Relaxed structures: R-3m YOF(0001) on R-3m KLuS2(0001)

2 cells of YOF(0001) on 2 of KLuS2(0001), with [1-210] along [11-20]; the film is strained by +3.8% and +3.8% in the plane and −3.2% along its normal. The learned potential PET-MAD placed the film on the substrate, for up to three pairs of terminations. DFT then relaxed up to 6 Å on each side of the interface, with the rest of the substrate held and the rest of the film rigid, and the same atoms of each slab alone.

The interface (12 F, 6 K, 6 Lu, 12 O, 12 S and 12 Y atoms), relaxed in r2SCAN+rVV10:
60
Lattice="-1.9641 3.4019 0 -5.8923 -3.4019 0 0 0 53.76" pbc="T T F"
K -3.948 -0.014 6.841
S -5.898 -1.136 8.73
S -1.962 -1.132 8.712
Lu -3.949 -2.278 10.193
Lu -1.952 1.14 10.168
S -3.921 0.005 11.644
S -0.009 -0.005 11.648
K -5.892 -1.134 13.774
K -1.964 -1.134 13.774
S -3.928 -2.268 15.949
S -1.964 1.134 15.949
Lu -3.928 0 17.4
Lu 0 0 17.4
S -5.892 -1.134 18.851
S -1.964 -1.134 18.851
K -3.928 -2.268 21.026
K -1.964 1.134 21.026
S -3.933 0.002 23.236
S -0.003 0.003 23.218
Lu -5.919 -1.144 24.676
Lu -1.948 -1.119 24.68
S -3.954 -2.276 26.112
S -1.952 1.147 26.146
K -3.948 -0.002 27.943
F -2.043 -1.152 29.856
F -5.814 -1.059 29.99
Y -3.927 -2.238 30.915
Y -1.936 1.182 30.864
O -0.02 0.019 31.39
O -3.882 0.056 31.42
O -3.927 -2.237 33.092
O -1.937 1.181 33.091
Y -5.888 -3.369 33.606
Y -3.905 0.044 33.606
F -5.874 -1.093 34.601
F -1.954 -1.097 34.588
F -5.879 -3.363 35.97
F -3.915 0.039 35.97
Y -5.879 -1.095 36.956
Y -1.951 -1.095 36.956
O -3.914 -2.229 37.463
O -1.95 1.173 37.463
O -5.88 -1.095 39.182
O -1.952 -1.095 39.182
Y -3.915 -2.23 39.69
Y -1.951 1.172 39.69
F -5.879 -3.364 40.676
F -3.915 0.038 40.676
F -3.915 -2.229 42.046
F -1.951 1.173 42.046
Y -5.877 -3.359 43.045
Y -3.913 0.043 43.045
O -5.877 -1.096 43.563
O -1.949 -1.096 43.563
O -5.879 -3.365 45.241
O -3.915 0.037 45.241
Y -5.875 -1.097 45.766
Y -1.947 -1.097 45.766
F -3.917 -2.232 46.746
F -1.953 1.17 46.746

The strained slab of R-3m YOF(0001) alone (12 F, 12 O and 12 Y atoms), relaxed in r2SCAN+rVV10:
36
Lattice="-1.9641 3.4019 0 -5.8923 -3.4019 0 0 0 30.24" pbc="T T F"
F -5.886 -1.09 6.712
F -1.956 -1.093 6.711
Y -3.921 -2.227 7.692
Y -1.958 1.176 7.692
O -5.886 -3.359 8.211
O -3.922 0.042 8.211
O -3.922 -2.226 9.889
O -1.958 1.177 9.889
Y -5.887 -3.359 10.407
Y -3.922 0.043 10.407
F -5.887 -1.091 11.395
F -1.959 -1.09 11.395
F -5.887 -3.359 12.776
F -3.923 0.043 12.776
Y -5.887 -1.091 13.762
Y -1.959 -1.091 13.762
O -3.921 -2.225 14.269
O -1.957 1.177 14.269
O -5.888 -1.091 15.988
O -1.959 -1.091 15.988
Y -3.923 -2.226 16.496
Y -1.959 1.176 16.496
F -5.887 -3.36 17.481
F -3.923 0.042 17.481
F -3.923 -2.225 18.851
F -1.959 1.177 18.851
Y -5.885 -3.355 19.851
Y -3.921 0.047 19.851
O -5.885 -1.091 20.368
O -1.956 -1.091 20.368
O -5.886 -3.361 22.046
O -3.922 0.041 22.046
Y -5.883 -1.093 22.572
Y -1.955 -1.093 22.572
F -3.925 -2.228 23.552
F -1.961 1.174 23.552
